Relaxed surfaces of BaYSc4Te8 (P2/m)

Miller indices refer to the conventional cell with roughly a = 7.2 Å, b = 4.2 Å, c = 15.3 Å, beta = 98.9°. A slab's termination, or an adsorbate's site, needn't be the most stable one. Unless it was free, the lattice is the bulk crystal's, which may come from another functional.

A (001) slab with Sc4Te8Y beyond the crystal's formula (BaSc8Te16Y2), relaxed in r2SCAN:
27
Lattice="4.2645 0 0 0 7.2363 0 0 0 41.1398" pbc="T T F"
Te 0 4.835 7.808
Te 2.132 1.225 7.869
Sc 2.132 3.676 9.264
Sc 0 0.001 9.371
Te 0 2.484 11.218
Te 2.132 5.981 11.157
Y 2.132 1.119 12.806
Te 0 7.168 14.839
Te 2.132 3.548 14.858
Sc 0 2.395 16.48
Sc 2.132 5.903 16.551
Te 2.132 1.158 18.152
Te 0 4.751 18.18
Ba 0 0 20.57
Te 0 2.485 22.96
Te 2.132 6.078 22.988
Sc 2.132 1.333 24.589
Sc 0 4.842 24.66
Te 0 0.068 26.301
Te 2.132 3.688 26.282
Y 2.132 6.118 28.333
Te 0 4.752 29.922
Te 2.132 1.255 29.982
Sc 0 7.235 31.769
Sc 2.132 3.56 31.875
Te 0 2.402 33.332
Te 2.132 6.011 33.271

A (001) slab with Sc6Te12Y2 beyond the crystal's formula (Ba2Sc14Te28Y4), relaxed in r2SCAN:
48
Lattice="4.2645 0 0 0 14.4726 0 0 0 41.1398" pbc="T T F"
Te 2.132 8.469 7.891
Te 0 12.235 7.975
Sc 2.132 10.836 9.393
Sc 0 7.441 9.616
Sc 0 14.009 10.112
Te 0 2.188 10.977
Te 2.132 6.035 11.03
Te 0 9.736 11.306
Te 2.132 12.967 11.583
Y 2.132 1.283 12.939
Y 2.132 8.271 12.999
Te 2.132 3.621 14.837
Te 0 14.425 14.828
Te 0 7.116 14.885
Te 2.132 10.765 14.857
Sc 0 2.412 16.486
Sc 0 9.627 16.518
Sc 2.132 5.912 16.632
Sc 2.132 13.151 16.558
Te 2.132 1.177 18.13
Te 0 4.721 18.231
Te 2.132 8.413 18.187
Te 0 11.994 18.179
Ba 0 0.019 20.547
Ba 0 7.217 20.592
Te 0 2.515 22.909
Te 2.132 6.059 23.01
Te 0 9.715 22.961
Te 2.132 13.296 22.953
Sc 2.132 1.324 24.507
Sc 2.132 8.558 24.582
Sc 0 12.082 24.621
Sc 0 4.825 24.653
Te 0 0.12 26.255
Te 2.132 3.616 26.303
Te 0 7.284 26.312
Te 2.132 10.944 26.282
Y 2.132 13.438 28.141
Y 2.132 5.953 28.201
Te 2.132 8.742 29.557
Te 0 11.973 29.834
Te 2.132 1.202 30.11
Te 0 5.048 30.163
Sc 0 7.7 31.028
Sc 0 14.268 31.524
Sc 2.132 10.873 31.747
Te 0 9.474 33.165
Te 2.132 13.24 33.249
